Relaxed structures from a DFT study of gaseous GaMe(hfac); name: (hexafluoroacetylacetonato)(methyl)gallium

They can include metastable forms and fragments. An ion may have rearranged or come apart. Learned potentials proposed many of the starting structures.

The neutral form of GaMe(hfac) (6 C, 6 F, 1 Ga, 4 H and 2 O atoms, doublet), relaxed in ωB97X-D3(BJ):
19
pbc="F F F"
Ga -0.629 -0.928 1.297
C -1.312 -1.964 2.766
H -2.271 -1.547 3.106
H -1.452 -3.011 2.463
H -0.602 -1.925 3.605
F 1.484 -0.45 -3.323
C 1.004 -1.33 -2.424
F 0.034 -2.045 -3.035
F 1.998 -2.198 -2.136
C 0.489 -0.646 -1.183
O 0.031 -1.532 -0.269
C 0.495 0.737 -1.039
C 0.029 1.428 0.074
C 0.069 2.932 0.165
F 0.804 3.344 1.221
F -1.166 3.454 0.329
F 0.599 3.49 -0.939
O -0.5 0.867 1.186
H 0.896 1.326 -1.863

The cation of GaMe(hfac) (6 C, 6 F, 1 Ga, 4 H and 2 O atoms, charge +1, singlet), relaxed in ωB97X-D3(BJ):
19
pbc="F F F"
Ga -0.647 -0.963 1.35
C -1.325 -1.995 2.807
H -2.212 -1.497 3.223
H -1.583 -3.003 2.453
H -0.548 -2.063 3.583
F 1.517 -0.46 -3.316
C 1.029 -1.338 -2.444
F 0.027 -2.012 -3.008
F 1.991 -2.187 -2.084
C 0.495 -0.623 -1.178
O 0.061 -1.444 -0.289
C 0.51 0.767 -1.08
C 0.029 1.419 0.054
C 0.051 2.964 0.153
F 0.793 3.314 1.204
F -1.196 3.402 0.323
F 0.564 3.504 -0.95
O -0.461 0.86 1.103
H 0.907 1.356 -1.905

The anion of GaMe(hfac) (6 C, 6 F, 1 Ga, 4 H and 2 O atoms, charge -1, triplet), relaxed in ωB97X-D3(BJ):
19
pbc="F F F"
Ga -1.508 -0.916 0.931
C -1.175 -1.879 2.658
H -1.774 -1.442 3.473
H -1.429 -2.947 2.566
H -0.105 -1.785 2.91
F 1.662 -0.469 -3.164
C 1.057 -1.348 -2.325
F 0.2 -2.075 -3.09
F 2.023 -2.225 -1.935
C 0.376 -0.685 -1.159
O -0.228 -1.549 -0.356
C 0.444 0.701 -0.99
C -0.115 1.391 0.09
C 0.055 2.88 0.217
F 0.753 3.232 1.334
F -1.131 3.538 0.314
F 0.715 3.438 -0.829
O -0.797 0.862 1.096
H 0.979 1.28 -1.741
